Relaxed point defects in H2C5Si5 (P-3m1)

Each is one defect in a periodic cell, named by the atoms that it adds and removes. Nearby atoms may have rearranged, and its site needn't be the most stable one. Unless it was free, the lattice is the bulk crystal's, which may come from another functional.

One interstitial C atom (C91H36Si90, charge +2), loosely relaxed in r2SCAN+rVV10:
217
Lattice="9.2417 0 0 4.6209 8.0036 0 0 0 29.9141" pbc="T T T"
H 3.249 1.719 0.805
H 6.329 1.716 0.803
H 9.41 1.718 0.802
H 4.787 4.388 0.803
H 7.87 4.387 0.799
H 10.952 4.388 0.802
H 6.328 7.055 0.803
H 9.412 7.055 0.803
H 12.49 7.053 0.803
C 3.251 1.713 1.91
C 6.332 1.713 1.907
C 9.412 1.714 1.906
C 4.791 4.381 1.908
C 7.872 4.381 1.904
C 10.953 4.382 1.906
C 6.332 7.049 1.907
C 9.413 7.049 1.907
C 12.493 7.049 1.908
Si 1.713 0.826 2.485
Si 4.795 0.825 2.487
Si 7.876 0.826 2.486
Si 3.254 3.495 2.486
Si 6.336 3.494 2.484
Si 9.415 3.494 2.484
Si 4.795 6.162 2.487
Si 7.876 6.161 2.484
Si 10.956 6.161 2.486
C 1.72 0.824 4.377
C 4.802 0.823 4.379
C 7.881 0.824 4.378
C 3.261 3.492 4.378
C 6.341 3.491 4.376
C 9.422 3.492 4.375
C 4.8 6.159 4.379
C 7.881 6.159 4.376
C 10.962 6.159 4.378
Si 1.722 2.604 4.99
Si 4.804 2.604 4.991
Si 7.885 2.605 4.991
Si 3.263 5.272 4.994
Si 6.345 5.27 4.991
Si 9.424 5.271 4.991
Si 4.803 7.939 4.991
Si 7.884 7.939 4.99
Si 10.966 7.939 4.993
C 1.73 2.602 6.886
C 4.81 2.603 6.887
C 7.89 2.602 6.887
C 3.269 5.271 6.895
C 6.351 5.268 6.887
C 9.43 5.27 6.887
C 4.809 7.939 6.892
C 7.89 7.939 6.885
C 10.972 7.939 6.893
Si 3.273 1.715 7.496
Si 6.352 1.718 7.495
Si 9.435 1.718 7.494
Si 4.815 4.38 7.495
Si 7.895 4.381 7.501
Si 10.971 4.38 7.496
Si 6.356 7.049 7.49
Si 9.431 7.05 7.492
Si 12.515 7.051 7.496
C 3.281 1.714 9.391
C 6.358 1.719 9.397
C 9.446 1.717 9.396
C 4.82 4.375 9.397
C 7.901 4.38 9.399
C 10.978 4.376 9.398
C 6.366 7.048 9.39
C 9.436 7.053 9.391
C 12.521 7.052 9.429
Si 1.749 0.824 10.01
Si 4.82 0.829 10.013
Si 7.905 0.86 9.988
Si 3.281 3.489 10.018
Si 6.366 3.497 10.024
Si 9.441 3.493 10.028
Si 4.85 6.146 9.981
Si 10.956 6.148 9.982
Si 7.906 6.157 10.017
C 1.762 0.817 11.903
C 4.833 0.827 11.911
C 7.919 0.849 11.94
C 3.286 3.494 11.919
C 6.369 3.497 11.924
C 9.454 3.491 11.93
C 4.843 6.154 11.933
C 7.919 6.156 11.911
C 10.977 6.159 11.926
Si 12.529 7.054 12.108
Si 3.292 1.709 12.519
Si 6.348 1.723 12.536
Si 9.493 1.714 12.548
Si 4.821 4.36 12.542
Si 7.909 4.381 12.538
Si 10.992 4.368 12.54
Si 6.395 7.052 12.522
Si 9.432 7.064 12.536
H 3.301 1.698 14.007
H 6.338 1.717 14.025
H 4.818 4.375 14.029
H 7.892 4.394 14.028
H 10.983 4.407 14.026
H 6.398 7.011 14.012
H 9.429 7.05 14.024
C 9.512 1.595 14.407
H 0.394 0.541 14.703
H 8.562 1.949 14.817
H 10.329 2.198 14.837
H 4.43 0.921 15.869
H 7.37 0.854 15.903
H 2.867 3.575 15.866
H 5.981 3.566 15.875
H 9.007 3.717 15.899
H 7.5 6.228 15.87
H 10.598 6.245 15.879
H 4.393 6.257 15.861
Si 4.421 0.9 17.356
Si 7.45 0.893 17.38
Si 2.863 3.599 17.355
Si 5.952 3.576 17.365
Si 9.022 3.629 17.373
Si 4.387 6.243 17.358
Si 7.508 6.239 17.358
Si 10.573 6.246 17.37
Si 1.317 0.918 17.758
C 9.001 1.818 17.943
C 2.873 1.806 17.96
C 5.934 1.801 17.991
C 4.406 4.466 17.966
C 7.475 4.475 17.995
C 10.571 4.469 17.987
C 5.945 7.124 17.955
C 9.029 7.134 17.977
C 12.107 7.129 17.99
Si 2.896 1.815 19.908
Si 5.949 1.805 19.883
Si 9.002 1.819 19.905
Si 4.416 4.467 19.872
Si 7.485 4.47 19.884
Si 10.576 4.474 19.883
Si 5.952 7.108 19.907
Si 9.037 7.134 19.879
Si 12.112 7.133 19.886
C 1.331 0.916 20.464
C 4.417 0.91 20.502
C 7.49 0.912 20.502
C 2.878 3.585 20.499
C 5.953 3.582 20.504
C 9.034 3.588 20.5
C 4.414 6.244 20.502
C 7.498 6.249 20.503
C 10.577 6.249 20.506
Si 1.339 0.912 22.398
Si 4.424 0.912 22.404
Si 7.5 0.913 22.404
Si 2.885 3.581 22.401
Si 5.961 3.579 22.4
Si 9.042 3.581 22.402
Si 4.423 6.245 22.404
Si 7.503 6.247 22.405
Si 10.583 6.248 22.401
C 2.883 0.027 23.005
C 5.966 0.024 23.011
C 9.047 0.025 23.005
C 4.425 2.691 23.012
C 7.506 2.693 23.011
C 10.587 2.691 23.003
C 5.966 5.359 23.012
C 9.046 5.359 23.01
C 12.127 5.359 23.01
Si 2.89 0.023 24.906
Si 5.972 0.023 24.908
Si 9.053 0.022 24.906
Si 4.433 2.69 24.908
Si 7.512 2.69 24.908
Si 10.593 2.688 24.905
Si 5.972 5.358 24.908
Si 9.052 5.359 24.907
Si 12.135 5.358 24.907
C 2.895 1.803 25.521
C 5.976 1.803 25.524
C 9.056 1.802 25.521
C 4.436 4.47 25.523
C 7.516 4.47 25.523
C 10.596 4.469 25.518
C 5.975 7.139 25.522
C 9.055 7.139 25.52
C 12.137 7.139 25.521
Si 2.901 1.8 27.414
Si 5.982 1.801 27.416
Si 9.062 1.8 27.413
Si 4.442 4.469 27.415
Si 7.522 4.469 27.414
Si 10.603 4.468 27.411
Si 5.981 7.136 27.414
Si 9.061 7.137 27.413
Si 12.144 7.137 27.413
C 1.364 0.913 27.993
C 4.445 0.913 27.993
C 7.526 0.913 27.993
C 2.905 3.581 27.991
C 5.985 3.581 27.994
C 9.066 3.581 27.991
C 4.445 6.249 27.993
C 7.525 6.249 27.993
C 10.606 6.249 27.989
H 1.366 0.909 29.097
H 4.446 0.907 29.097
H 7.53 0.908 29.097
H 2.906 3.575 29.096
H 5.988 3.576 29.099
H 9.071 3.575 29.095
H 4.447 6.246 29.098
H 7.529 6.246 29.097
H 10.609 6.244 29.094

One interstitial C atom (C91H36Si90, charge +4), loosely relaxed in r2SCAN+rVV10:
217
Lattice="9.2417 0 0 4.6209 8.0036 0 0 0 29.9141" pbc="T T T"
H 3.08 1.755 0.773
H 6.165 1.754 0.771
H 9.243 1.753 0.772
H 4.621 4.426 0.772
H 7.703 4.423 0.769
H 10.783 4.424 0.77
H 6.159 7.093 0.771
H 9.244 7.091 0.77
H 12.326 7.092 0.772
C 3.078 1.752 1.878
C 6.159 1.752 1.876
C 9.239 1.752 1.877
C 4.618 4.421 1.877
C 7.699 4.42 1.874
C 10.78 4.421 1.875
C 6.158 7.088 1.876
C 9.239 7.088 1.874
C 12.32 7.089 1.877
Si 1.54 0.865 2.45
Si 4.621 0.865 2.448
Si 7.701 0.865 2.45
Si 3.08 3.534 2.448
Si 6.162 3.533 2.448
Si 9.241 3.534 2.447
Si 4.621 6.201 2.45
Si 7.701 6.201 2.447
Si 10.782 6.201 2.447
C 1.539 0.866 4.35
C 4.621 0.866 4.347
C 7.701 0.866 4.35
C 3.079 3.535 4.348
C 6.161 3.533 4.347
C 9.241 3.534 4.346
C 7.701 6.202 4.346
C 10.781 6.202 4.347
C 4.62 6.202 4.35
Si 1.54 2.647 4.949
Si 4.621 2.647 4.947
Si 6.163 5.314 4.95
Si 9.243 5.315 4.95
Si 7.704 7.982 4.95
Si 7.704 2.647 4.95
Si 3.081 5.316 4.95
Si 4.621 7.983 4.952
Si 10.784 7.981 4.951
C 1.541 2.647 6.862
C 4.618 2.648 6.853
C 7.701 2.647 6.864
C 3.081 5.314 6.865
C 6.161 5.312 6.858
C 9.242 5.315 6.859
C 4.62 7.982 6.873
C 7.702 7.983 6.858
C 10.783 7.982 6.866
Si 6.155 1.764 7.444
Si 9.246 1.763 7.444
Si 10.782 4.427 7.448
Si 6.17 7.09 7.447
Si 12.322 7.09 7.446
Si 3.085 1.759 7.45
Si 4.624 4.423 7.451
Si 7.703 4.431 7.453
Si 9.241 7.095 7.451
C 3.084 1.762 9.363
C 6.145 1.771 9.354
C 9.246 1.764 9.396
C 4.622 4.421 9.364
C 7.698 4.432 9.368
C 10.785 4.424 9.366
C 6.172 7.09 9.362
C 9.237 7.1 9.365
C 12.322 7.089 9.412
Si 1.573 0.855 9.942
Si 7.671 0.898 9.896
Si 9.24 3.573 9.948
Si 4.66 6.184 9.941
Si 10.746 6.19 9.944
Si 4.618 0.873 9.979
Si 3.086 3.537 9.981
Si 6.163 3.545 9.98
Si 7.71 6.207 9.985
C 1.56 0.859 11.895
C 4.62 0.875 11.889
C 7.682 0.889 11.865
C 3.084 3.541 11.892
C 6.164 3.545 11.886
C 9.245 3.563 11.908
C 4.646 6.197 11.896
C 7.711 6.208 11.892
C 10.764 6.197 11.9
Si 12.322 7.079 11.994
Si 9.255 1.767 12.051
Si 3.093 1.771 12.509
Si 6.129 1.781 12.496
Si 4.619 4.408 12.511
Si 7.682 4.437 12.516
Si 10.805 4.417 12.526
Si 6.181 7.084 12.511
Si 9.229 7.112 12.517
H 3.063 1.748 14.003
H 6.152 1.762 13.982
H 4.629 4.425 14
H 7.693 4.425 14.006
H 10.779 4.426 14.013
H 6.186 7.075 13.997
H 9.243 7.1 14.005
H 8.545 0.099 14.244
H 9.176 1.82 14.44
C 8.76 0.923 14.937
H 7.811 1.245 15.401
H 9.508 0.564 15.654
H 4.628 0.894 15.898
H 3.084 3.559 15.906
H 6.173 3.563 15.907
H 9.25 3.57 15.931
H 4.637 6.187 15.915
H 7.704 6.22 15.911
H 10.804 6.231 15.907
Si 4.626 0.864 17.385
Si 3.08 3.576 17.395
Si 6.17 3.578 17.397
Si 9.247 3.595 17.416
Si 4.628 6.2 17.402
Si 7.726 6.217 17.4
Si 10.773 6.219 17.4
Si 1.561 0.88 17.915
Si 7.697 0.88 17.872
C 3.105 1.788 18.011
C 6.147 1.787 18.004
C 9.245 1.804 18.047
C 4.622 4.437 18.02
C 7.702 4.446 18.027
C 10.787 4.448 18.024
C 6.164 7.085 18.016
C 9.247 7.111 18.019
C 12.33 7.088 18.014
Si 4.624 4.44 19.927
Si 7.702 4.45 19.933
Si 10.789 4.451 19.933
Si 9.248 7.111 19.93
Si 3.119 1.803 19.967
Si 6.138 1.799 19.965
Si 9.242 1.821 20.017
Si 6.169 7.07 19.97
Si 12.326 7.078 19.969
C 1.553 0.889 20.5
C 4.629 0.887 20.547
C 7.703 0.89 20.514
C 3.087 3.566 20.546
C 6.166 3.564 20.545
C 4.628 6.215 20.55
C 7.714 6.223 20.548
C 10.785 6.225 20.548
C 9.247 3.579 20.558
Si 1.551 0.891 22.466
Si 4.628 0.892 22.465
Si 7.704 0.891 22.469
Si 3.089 3.562 22.46
Si 6.165 3.561 22.46
Si 9.248 3.569 22.469
Si 4.628 6.218 22.465
Si 7.711 6.223 22.461
Si 10.788 6.225 22.462
C 0.01 0.003 23.039
C 3.089 0.003 23.047
C 1.549 2.671 23.047
C 7.71 2.672 23.049
C 6.17 0.003 23.05
C 4.629 2.672 23.053
C 3.089 5.339 23.055
C 6.171 5.339 23.055
C 9.251 5.343 23.06
Si 0.008 0.005 24.961
Si 3.089 0.005 24.962
Si 6.17 0.005 24.963
Si 1.549 2.67 24.962
Si 4.629 2.672 24.963
Si 7.709 2.67 24.963
Si 3.089 5.338 24.963
Si 6.17 5.338 24.963
Si 9.251 5.34 24.965
C 3.091 1.784 25.565
C 6.171 1.784 25.566
C 9.253 1.784 25.564
C 4.631 4.452 25.567
C 7.712 4.451 25.566
C 10.793 4.451 25.565
C 6.171 7.12 25.562
C 9.252 7.121 25.564
C 12.334 7.12 25.563
Si 3.091 1.783 27.465
Si 6.172 1.783 27.466
Si 9.252 1.783 27.464
Si 4.631 4.451 27.466
Si 7.712 4.451 27.465
Si 10.792 4.451 27.465
Si 6.171 7.12 27.462
Si 9.252 7.12 27.464
Si 12.333 7.12 27.463
C 1.553 0.896 28.036
C 4.634 0.896 28.038
C 7.715 0.896 28.038
C 3.093 3.564 28.038
C 6.174 3.564 28.039
C 9.255 3.564 28.038
C 4.634 6.233 28.036
C 7.714 6.233 28.035
C 10.795 6.232 28.035
H 1.548 0.892 29.141
H 4.63 0.893 29.143
H 7.713 0.892 29.142
H 3.089 3.56 29.143
H 6.171 3.561 29.144
H 9.252 3.558 29.142
H 4.631 6.233 29.141
H 7.71 6.231 29.14
H 10.793 6.231 29.14

One interstitial C atom (C91H36Si90, charge -2), loosely relaxed in r2SCAN+rVV10:
217
Lattice="9.2417 0 0 4.6209 8.0036 0 0 0 29.9141" pbc="T T T"
H 3.036 1.758 0.915
H 6.137 1.787 0.946
H 4.585 4.432 0.921
H 7.641 4.41 0.919
H 10.736 4.434 0.918
H 6.09 7.091 0.917
H 9.21 7.097 0.92
H 12.289 7.061 0.95
C 3.031 1.753 2.02
C 6.111 1.763 2.048
C 9.196 1.758 2.026
C 4.574 4.426 2.027
C 7.654 4.423 2.024
C 10.729 4.426 2.024
C 6.109 7.095 2.023
C 9.195 7.093 2.025
C 12.271 7.085 2.055
Si 1.438 0.903 2.561
Si 4.576 0.875 2.6
Si 7.708 0.898 2.569
Si 3.029 3.534 2.589
Si 6.12 3.537 2.605
Si 9.196 3.472 2.56
Si 4.571 6.212 2.604
Si 7.65 6.204 2.593
Si 10.741 6.203 2.608
C 1.504 0.86 4.495
C 4.572 0.866 4.496
C 7.647 0.864 4.499
C 3.031 3.535 4.487
C 6.114 3.539 4.498
C 9.192 3.55 4.496
C 4.576 6.202 4.5
C 7.654 6.205 4.492
C 10.729 6.202 4.501
Si 4.575 2.648 5.1
Si 7.664 2.645 5.097
Si 10.728 2.644 5.093
Si 6.118 5.318 5.106
Si 9.194 5.312 5.105
Si 12.276 5.317 5.101
Si 7.652 7.986 5.103
Si 10.741 7.986 5.103
Si 13.818 7.993 5.097
C 4.576 2.65 6.999
C 10.738 2.65 6.999
C 7.658 2.651 7.002
C 6.119 5.319 7.003
C 9.197 5.321 7.007
C 12.278 5.317 7
C 7.661 7.984 7.005
C 10.735 7.984 7.004
C 13.82 7.985 7.002
Si 3.038 1.762 7.609
Si 6.121 1.762 7.609
Si 9.2 1.763 7.609
Si 4.579 4.431 7.609
Si 7.661 4.43 7.612
Si 10.739 4.43 7.609
Si 6.12 7.1 7.612
Si 9.201 7.099 7.615
Si 12.281 7.099 7.609
C 3.042 1.765 9.505
C 6.121 1.765 9.504
C 9.203 1.765 9.506
C 4.582 4.432 9.504
C 7.662 4.433 9.507
C 10.743 4.433 9.505
C 6.122 7.1 9.507
C 9.203 7.101 9.51
C 12.283 7.1 9.504
Si 1.504 0.878 10.126
Si 4.584 0.877 10.127
Si 7.664 0.877 10.125
Si 3.044 3.545 10.125
Si 6.124 3.545 10.126
Si 9.205 3.546 10.126
Si 4.584 6.213 10.125
Si 7.666 6.214 10.128
Si 10.745 6.213 10.127
C 1.508 0.881 12.023
C 4.589 0.881 12.024
C 7.67 0.881 12.021
C 3.049 3.549 12.022
C 6.129 3.549 12.022
C 9.21 3.548 12.023
C 4.589 6.216 12.022
C 7.668 6.216 12.025
C 10.751 6.216 12.024
Si 3.046 1.768 12.63
Si 6.127 1.768 12.629
Si 9.208 1.768 12.629
Si 4.586 4.435 12.629
Si 7.667 4.435 12.63
Si 10.748 4.435 12.63
Si 6.126 7.104 12.63
Si 9.207 7.103 12.629
Si 12.289 7.104 12.629
H 3.044 1.766 14.117
H 6.129 1.765 14.116
H 9.205 1.765 14.116
H 4.585 4.434 14.117
H 7.667 4.431 14.118
H 10.748 4.432 14.117
H 6.123 7.102 14.118
H 9.208 7.102 14.117
H 12.289 7.103 14.116
H 1.6 0.9 15.807
H 4.689 0.9 15.807
H 7.764 0.902 15.809
H 3.145 3.569 15.805
H 6.227 3.568 15.807
H 9.302 3.568 15.807
H 4.683 6.241 15.808
H 7.765 6.238 15.807
H 10.847 6.242 15.807
Si 1.602 0.9 17.295
Si 4.684 0.899 17.294
Si 7.764 0.9 17.298
Si 3.143 3.568 17.294
Si 6.224 3.568 17.296
Si 9.304 3.568 17.295
Si 4.683 6.237 17.296
Si 7.764 6.236 17.295
Si 10.845 6.237 17.295
C 3.141 1.786 17.897
C 6.221 1.787 17.903
C 9.302 1.788 17.902
C 4.681 4.455 17.899
C 7.761 4.456 17.901
C 10.842 4.456 17.898
C 6.221 7.123 17.902
C 9.302 7.123 17.902
C 12.382 7.123 17.903
Si 3.145 1.79 19.795
Si 6.227 1.793 19.801
Si 9.307 1.793 19.799
Si 4.686 4.46 19.797
Si 7.767 4.461 19.799
Si 10.847 4.46 19.795
Si 6.227 7.128 19.799
Si 9.308 7.128 19.799
Si 12.388 7.128 19.801
C 1.608 0.905 20.418
C 4.688 0.905 20.418
C 7.77 0.907 20.42
C 3.148 3.571 20.41
C 6.229 3.575 20.417
C 9.31 3.575 20.417
C 4.69 6.241 20.418
C 7.77 6.242 20.42
C 10.85 6.24 20.418
Si 1.608 0.91 22.312
Si 4.697 0.911 22.313
Si 7.772 0.91 22.314
Si 3.153 3.58 22.301
Si 6.231 3.58 22.31
Si 9.313 3.58 22.31
Si 4.689 6.246 22.312
Si 7.773 6.248 22.314
Si 10.858 6.247 22.313
C 0.073 0.023 22.925
C 3.155 0.026 22.923
C 6.236 0.024 22.923
C 1.616 2.693 22.912
C 4.691 2.694 22.912
C 7.775 2.696 22.92
C 3.156 5.352 22.913
C 6.236 5.362 22.926
C 9.316 5.362 22.924
Si 0.063 0.021 24.827
Si 3.158 0.035 24.817
Si 6.248 0.02 24.822
Si 1.616 2.698 24.803
Si 4.692 2.699 24.801
Si 7.777 2.7 24.817
Si 3.154 5.366 24.81
Si 6.237 5.37 24.822
Si 9.321 5.368 24.82
C 3.157 1.817 25.427
C 6.231 1.818 25.405
C 9.324 1.815 25.406
C 4.7 4.476 25.424
C 7.78 4.482 25.438
C 10.861 4.473 25.42
C 12.398 7.123 25.438
C 6.241 7.154 25.432
C 9.32 7.152 25.429
Si 3.159 1.825 27.321
Si 6.255 1.839 27.286
Si 9.313 1.832 27.29
Si 4.706 4.497 27.315
Si 7.787 4.487 27.337
Si 10.861 4.493 27.309
Si 6.241 7.165 27.324
Si 9.33 7.159 27.318
Si 12.414 7.187 27.408
C 7.786 0.983 27.815
C 1.617 0.948 27.897
C 4.713 0.945 27.886
C 3.166 3.61 27.894
C 6.236 3.609 27.907
C 9.337 3.607 27.9
C 4.728 6.263 27.895
C 7.789 6.279 27.902
C 10.857 6.263 27.89
H 1.578 0.97 29.002
H 4.715 0.956 28.991
H 3.154 3.616 28.999
H 6.228 3.579 29.011
H 9.345 3.554 29.005
H 4.74 6.241 28.997
H 10.835 6.222 28.991
H 7.791 6.283 29.007
C 7.721 0.47 29.205
H 6.733 0.421 29.662
H 8.525 0.721 29.902

One interstitial C atom (C91H36Si90, charge +1, atomic moments summing to 0.4 μB), loosely relaxed in r2SCAN+rVV10:
217
Lattice="9.2417 0 0 4.6209 8.0036 0 0 0 29.9141" pbc="T T T"
H 3.246 1.716 0.783
H 6.327 1.715 0.783
H 9.408 1.715 0.783
H 4.786 4.383 0.784
H 7.867 4.383 0.783
H 10.948 4.383 0.783
H 6.326 7.05 0.784
H 9.408 7.05 0.783
H 12.488 7.049 0.784
C 3.25 1.709 1.887
C 6.33 1.709 1.887
C 9.411 1.709 1.887
C 4.79 4.377 1.888
C 7.871 4.377 1.887
C 10.951 4.377 1.888
C 6.33 7.044 1.888
C 9.411 7.044 1.887
C 12.491 7.044 1.888
Si 1.713 0.821 2.477
Si 4.793 0.821 2.476
Si 7.874 0.821 2.477
Si 3.253 3.489 2.477
Si 6.334 3.489 2.477
Si 9.414 3.489 2.477
Si 4.793 6.157 2.478
Si 7.874 6.157 2.477
Si 10.955 6.157 2.478
C 1.719 0.819 4.358
C 4.8 0.819 4.358
C 7.88 0.819 4.359
C 3.26 3.487 4.359
C 6.34 3.486 4.359
C 9.42 3.487 4.359
C 4.799 6.155 4.36
C 7.88 6.154 4.359
C 10.961 6.155 4.359
Si 1.722 2.599 4.985
Si 4.803 2.599 4.985
Si 7.884 2.599 4.985
Si 3.262 5.267 4.987
Si 6.343 5.266 4.985
Si 9.424 5.267 4.985
Si 4.803 7.935 4.985
Si 7.884 7.935 4.983
Si 10.964 7.935 4.985
C 1.729 2.597 6.869
C 4.811 2.597 6.869
C 7.891 2.597 6.87
C 3.269 5.266 6.872
C 6.351 5.264 6.87
C 9.43 5.265 6.87
C 4.81 7.933 6.87
C 7.89 7.934 6.867
C 10.971 7.934 6.869
Si 3.273 1.71 7.489
Si 6.355 1.71 7.491
Si 9.435 1.709 7.492
Si 4.813 4.377 7.49
Si 7.894 4.376 7.492
Si 10.973 4.377 7.491
Si 6.354 7.045 7.488
Si 9.434 7.046 7.487
Si 12.514 7.047 7.492
C 3.282 1.71 9.375
C 6.364 1.709 9.379
C 9.444 1.707 9.381
C 4.819 4.376 9.377
C 7.902 4.373 9.38
C 10.981 4.376 9.379
C 6.361 7.042 9.374
C 9.442 7.045 9.372
C 12.522 7.047 9.381
Si 1.748 0.818 9.997
Si 4.826 0.821 9.997
Si 7.907 0.824 10.009
Si 3.282 3.489 10.001
Si 6.362 3.489 10.003
Si 9.445 3.486 10.01
Si 4.824 6.156 9.998
Si 7.907 6.155 9.995
Si 10.983 6.158 9.998
C 1.763 0.812 11.889
C 4.838 0.82 11.892
C 7.922 0.829 11.918
C 3.288 3.491 11.9
C 6.368 3.49 11.901
C 9.454 3.483 11.913
C 4.832 6.157 11.901
C 7.918 6.153 11.887
C 10.989 6.159 11.899
Si 3.297 1.706 12.489
Si 6.368 1.71 12.504
Si 9.477 1.7 12.521
Si 4.826 4.377 12.506
Si 7.907 4.377 12.501
Si 10.99 4.382 12.505
Si 6.38 7.034 12.489
Si 9.447 7.045 12.5
Si 12.528 7.043 12.504
H 3.31 1.698 13.983
H 6.335 1.715 13.998
H 4.816 4.372 14
H 7.886 4.394 13.996
H 10.987 4.397 13.998
H 6.401 7.006 13.983
H 9.422 7.047 13.994
C 9.549 1.604 14.399
H 0.399 0.547 14.694
H 8.631 2.006 14.832
H 10.413 2.178 14.774
H 4.423 0.922 15.881
H 7.382 0.865 15.903
H 2.866 3.589 15.878
H 5.979 3.579 15.888
H 9.003 3.727 15.91
H 7.502 6.231 15.882
H 4.392 6.258 15.869
H 10.59 6.251 15.89
Si 4.422 0.906 17.364
Si 7.449 0.9 17.377
Si 2.862 3.609 17.363
Si 5.95 3.585 17.373
Si 9.021 3.634 17.381
Si 4.384 6.247 17.356
Si 7.507 6.244 17.365
Si 10.573 6.254 17.376
Si 1.314 0.925 17.732
C 2.869 1.812 17.973
C 5.935 1.809 18.006
C 9 1.823 17.961
C 4.405 4.473 17.986
C 7.475 4.481 18.014
C 10.569 4.477 18.004
C 5.942 7.132 17.969
C 9.027 7.14 17.993
C 12.107 7.137 18.005
Si 2.889 1.818 19.918
Si 5.946 1.811 19.894
Si 9.006 1.823 19.917
Si 4.414 4.472 19.885
Si 7.484 4.476 19.898
Si 10.574 4.48 19.895
Si 5.951 7.12 19.917
Si 9.036 7.14 19.89
Si 12.11 7.139 19.895
C 1.33 0.921 20.492
C 4.414 0.916 20.518
C 7.489 0.918 20.517
C 2.875 3.59 20.516
C 5.951 3.587 20.522
C 9.033 3.592 20.518
C 4.413 6.251 20.516
C 7.496 6.255 20.519
C 10.575 6.255 20.523
Si 1.338 0.917 22.415
Si 4.421 0.917 22.416
Si 7.499 0.918 22.416
Si 2.883 3.584 22.415
Si 5.959 3.584 22.414
Si 9.039 3.585 22.417
Si 4.422 6.249 22.415
Si 7.5 6.251 22.417
Si 10.582 6.252 22.414
C 2.881 0.029 23.023
C 5.964 0.029 23.026
C 9.044 0.028 23.022
C 4.423 2.695 23.029
C 7.503 2.696 23.028
C 10.585 2.696 23.021
C 5.964 5.363 23.028
C 9.044 5.365 23.026
C 12.126 5.364 23.025
Si 2.889 0.026 24.921
Si 5.97 0.026 24.922
Si 9.052 0.025 24.921
Si 4.43 2.693 24.923
Si 7.511 2.693 24.923
Si 10.592 2.692 24.92
Si 5.971 5.36 24.923
Si 9.051 5.361 24.922
Si 12.133 5.36 24.921
C 2.893 1.805 25.537
C 5.974 1.805 25.538
C 9.055 1.805 25.536
C 4.434 4.473 25.538
C 7.514 4.473 25.539
C 10.595 4.472 25.535
C 5.974 7.141 25.537
C 9.054 7.141 25.535
C 12.135 7.141 25.535
Si 2.9 1.803 27.43
Si 5.981 1.803 27.431
Si 9.061 1.802 27.43
Si 4.44 4.471 27.431
Si 7.521 4.47 27.431
Si 10.602 4.47 27.429
Si 5.98 7.139 27.43
Si 9.061 7.139 27.429
Si 12.142 7.139 27.428
C 1.363 0.915 28.007
C 4.444 0.915 28.007
C 7.524 0.915 28.006
C 2.903 3.583 28.007
C 5.984 3.583 28.008
C 9.065 3.583 28.006
C 4.443 6.251 28.007
C 7.524 6.251 28.006
C 10.605 6.251 28.004
H 1.365 0.91 29.111
H 4.445 0.909 29.111
H 7.528 0.909 29.111
H 2.904 3.578 29.111
H 5.986 3.578 29.112
H 9.069 3.578 29.11
H 4.445 6.247 29.111
H 7.528 6.248 29.111
H 10.607 6.246 29.108
